Relaxed surfaces of Nb2InC (P63/mmc)

Miller indices refer to the conventional cell with roughly a = 3.2 Å, c = 14.5 Å. A slab's termination, or an adsorbate's site, needn't be the most stable one. Unless it was free, the lattice is the bulk crystal's, which may come from another functional.

A (10-10) slab (6 C, 6 In and 12 Nb atoms), relaxed in r2SCAN with the first 8 atoms held:
24
Lattice="3.1792 0 0 0 14.4542 0 0 0 23.9575" pbc="T T F"
Nb 1.59 1.194 11.061
Nb 1.59 6.033 11.061
In 1.59 10.841 11.061
C 0 0 11.979
C 0 7.227 11.979
In 1.59 3.614 12.897
Nb 1.59 8.421 12.897
Nb 1.59 13.26 12.897
In 1.59 3.614 7.431
Nb 0 1.218 8.538
Nb 0 6.009 8.538
C 1.59 7.321 9.144
C 1.59 14.361 9.144
In 0 3.614 10.224
Nb 0 8.375 10.176
Nb 0 13.307 10.176
In 0 10.841 13.733
Nb 0 1.148 13.782
Nb 0 6.079 13.782
C 1.59 0.094 14.814
C 1.59 7.133 14.814
Nb 0 8.445 15.42
Nb 0 13.236 15.42
In 1.59 10.841 16.526

A (10-10) slab with O added as an adsorbate (12 C, 12 In, 24 Nb and 1 O atoms), relaxed in r2SCAN with the first 32 atoms held:
49
Lattice="6.3584 0 0 0 14.4542 0 0 0 23.9575" pbc="T T F"
In 1.59 3.614 6.181
In 4.769 3.614 6.181
Nb 0 1.218 7.288
Nb 3.179 1.218 7.288
Nb 0 6.009 7.288
Nb 3.179 6.009 7.288
C 1.59 7.321 7.894
C 4.769 7.321 7.894
C 1.59 14.361 7.894
C 4.769 14.361 7.894
Nb 0 8.375 8.926
Nb 3.179 8.375 8.926
Nb 0 13.307 8.926
Nb 3.179 13.307 8.926
In 0 3.614 8.974
In 3.179 3.614 8.974
Nb 1.59 1.194 9.811
Nb 4.769 1.194 9.811
Nb 1.59 6.033 9.811
Nb 4.769 6.033 9.811
In 1.59 10.841 9.811
In 4.769 10.841 9.811
C 0 0 10.729
C 3.179 0 10.729
C 0 7.227 10.729
C 3.179 7.227 10.729
In 1.59 3.614 11.647
In 4.769 3.614 11.647
Nb 1.59 8.421 11.647
Nb 4.769 8.421 11.647
Nb 1.59 13.26 11.647
Nb 4.769 13.26 11.647
Nb 0.004 1.155 12.522
Nb 3.175 1.155 12.522
Nb 3.206 6.062 12.512
Nb 6.332 6.062 12.512
In 0.017 10.832 12.53
In 3.163 10.832 12.53
C 1.589 7.058 13.473
C 1.59 0.105 13.56
C 4.769 0.116 13.562
C 4.769 7.13 13.552
Nb 0.078 8.407 14.199
Nb 3.1 8.408 14.2
Nb 3.197 13.27 14.171
Nb 6.341 13.27 14.171
In 4.769 10.869 15.253
O 1.589 9.01 15.503
In 1.589 11.178 15.508

A (10-10) slab with O added as an adsorbate (12 C, 12 In, 24 Nb and 1 O atoms), relaxed in r2SCAN with the first 32 atoms held:
49
Lattice="6.3584 0 0 0 14.4542 0 0 0 23.9575" pbc="T T F"
In 1.59 3.614 6.181
In 4.769 3.614 6.181
Nb 0 1.218 7.288
Nb 3.179 1.218 7.288
Nb 0 6.009 7.288
Nb 3.179 6.009 7.288
C 1.59 7.321 7.894
C 4.769 7.321 7.894
C 1.59 14.361 7.894
C 4.769 14.361 7.894
Nb 0 8.375 8.926
Nb 3.179 8.375 8.926
Nb 0 13.307 8.926
Nb 3.179 13.307 8.926
In 0 3.614 8.974
In 3.179 3.614 8.974
Nb 1.59 1.194 9.811
Nb 4.769 1.194 9.811
Nb 1.59 6.033 9.811
Nb 4.769 6.033 9.811
In 1.59 10.841 9.811
In 4.769 10.841 9.811
C 0 0 10.729
C 3.179 0 10.729
C 0 7.227 10.729
C 3.179 7.227 10.729
In 1.59 3.614 11.647
In 4.769 3.614 11.647
Nb 1.59 8.421 11.647
Nb 4.769 8.421 11.647
Nb 1.59 13.26 11.647
Nb 4.769 13.26 11.647
Nb 0 1.143 12.533
Nb 3.179 1.142 12.533
Nb 0 6.104 12.537
Nb 3.179 6.055 12.515
In 0 10.763 12.518
In 3.179 10.843 12.473
C 1.583 7.141 13.511
C 4.775 7.141 13.511
C 1.594 0.091 13.561
C 4.765 0.091 13.561
Nb 3.179 8.459 14.088
Nb 0 13.224 14.147
Nb 3.179 13.236 14.179
Nb 0 8.195 14.699
In 1.604 10.844 15.254
In 4.754 10.844 15.255
O 0.002 7.464 16.248

A (10-10) slab (12 C, 12 In and 24 Nb atoms), relaxed in r2SCAN with the first 32 atoms held:
48
Lattice="6.3584 0 0 0 14.4542 0 0 0 23.9575" pbc="T T F"
In 1.59 3.614 6.181
In 4.769 3.614 6.181
Nb 0 1.218 7.288
Nb 3.179 1.218 7.288
Nb 0 6.009 7.288
Nb 3.179 6.009 7.288
C 1.59 7.321 7.894
C 4.769 7.321 7.894
C 1.59 14.361 7.894
C 4.769 14.361 7.894
Nb 0 8.375 8.926
Nb 3.179 8.375 8.926
Nb 0 13.307 8.926
Nb 3.179 13.307 8.926
In 0 3.614 8.974
In 3.179 3.614 8.974
Nb 1.59 1.194 9.811
Nb 4.769 1.194 9.811
Nb 1.59 6.033 9.811
Nb 4.769 6.033 9.811
In 1.59 10.841 9.811
In 4.769 10.841 9.811
C 0 0 10.729
C 3.179 0 10.729
C 0 7.227 10.729
C 3.179 7.227 10.729
In 1.59 3.614 11.647
In 4.769 3.614 11.647
Nb 1.59 8.421 11.647
Nb 4.769 8.421 11.647
Nb 1.59 13.26 11.647
Nb 4.769 13.26 11.647
Nb 0 1.148 12.531
Nb 3.179 1.148 12.531
Nb 0 6.079 12.53
Nb 3.179 6.079 12.53
In 0.001 10.841 12.48
In 3.178 10.841 12.48
C 1.59 0.098 13.564
C 4.769 0.097 13.564
C 1.589 7.13 13.563
C 4.769 7.129 13.564
Nb 3.179 8.443 14.164
Nb 6.358 8.443 14.164
Nb 0 13.239 14.165
Nb 3.179 13.239 14.165
In 1.589 10.84 15.266
In 4.769 10.841 15.265

A (10-10) slab (12 C, 12 In and 24 Nb atoms), relaxed in HSE06+D4 with the first 32 atoms held:
48
Lattice="6.3584 0 0 0 14.4542 0 0 0 23.9575" pbc="T T F"
In 1.59 3.614 6.181
In 4.769 3.614 6.181
Nb 0 1.218 7.288
Nb 3.179 1.218 7.288
Nb 0 6.009 7.288
Nb 3.179 6.009 7.288
C 1.59 7.321 7.894
C 4.769 7.321 7.894
C 1.59 14.361 7.894
C 4.769 14.361 7.894
Nb 0 8.375 8.926
Nb 3.179 8.375 8.926
Nb 0 13.307 8.926
Nb 3.179 13.307 8.926
In 0 3.614 8.974
In 3.179 3.614 8.974
Nb 1.59 1.194 9.811
Nb 4.769 1.194 9.811
Nb 1.59 6.033 9.811
Nb 4.769 6.033 9.811
In 1.59 10.841 9.811
In 4.769 10.841 9.811
C 0 0 10.729
C 3.179 0 10.729
C 0 7.227 10.729
C 3.179 7.227 10.729
In 1.59 3.614 11.647
In 4.769 3.614 11.647
Nb 1.59 8.421 11.647
Nb 4.769 8.421 11.647
Nb 1.59 13.26 11.647
Nb 4.769 13.26 11.647
In 0 10.841 12.438
In 3.179 10.841 12.438
Nb 0 1.135 12.506
Nb 3.179 1.135 12.506
Nb 0 6.092 12.506
Nb 3.179 6.092 12.506
C 1.59 0.099 13.529
C 4.769 0.099 13.529
C 1.59 7.128 13.529
C 4.769 7.128 13.529
Nb 0 8.434 14.118
Nb 3.179 8.434 14.118
Nb 0 13.248 14.118
Nb 3.179 13.248 14.118
In 1.59 10.841 15.199
In 4.769 10.841 15.199

A (10-10) slab with O added as an adsorbate (12 C, 12 In, 24 Nb and 1 O atoms), relaxed in HSE06+D4 with the first 32 atoms held:
49
Lattice="6.3584 0 0 0 14.4542 0 0 0 23.9575" pbc="T T F"
In 1.59 3.614 6.181
In 4.769 3.614 6.181
Nb 0 1.218 7.288
Nb 3.179 1.218 7.288
Nb 0 6.009 7.288
Nb 3.179 6.009 7.288
C 1.59 7.321 7.894
C 4.769 7.321 7.894
C 1.59 14.361 7.894
C 4.769 14.361 7.894
Nb 0 8.375 8.926
Nb 3.179 8.375 8.926
Nb 0 13.307 8.926
Nb 3.179 13.307 8.926
In 0 3.614 8.974
In 3.179 3.614 8.974
Nb 1.59 1.194 9.811
Nb 4.769 1.194 9.811
Nb 1.59 6.033 9.811
Nb 4.769 6.033 9.811
In 1.59 10.841 9.811
In 4.769 10.841 9.811
C 0 0 10.729
C 3.179 0 10.729
C 0 7.227 10.729
C 3.179 7.227 10.729
In 1.59 3.614 11.647
In 4.769 3.614 11.647
Nb 1.59 8.421 11.647
Nb 4.769 8.421 11.647
Nb 1.59 13.26 11.647
Nb 4.769 13.26 11.647
Nb 0.003 1.139 12.498
Nb 3.177 1.139 12.498
Nb 3.207 6.066 12.481
Nb 6.33 6.066 12.48
In 0.014 10.836 12.478
In 3.166 10.836 12.477
C 1.589 7.05 13.435
C 1.59 0.1 13.525
C 4.769 0.109 13.533
C 4.769 7.13 13.51
Nb 0.082 8.398 14.138
Nb 3.096 8.398 14.139
Nb 3.197 13.274 14.133
Nb 6.34 13.274 14.134
In 4.769 10.868 15.169
O 1.589 9.017 15.423
In 1.589 11.168 15.404
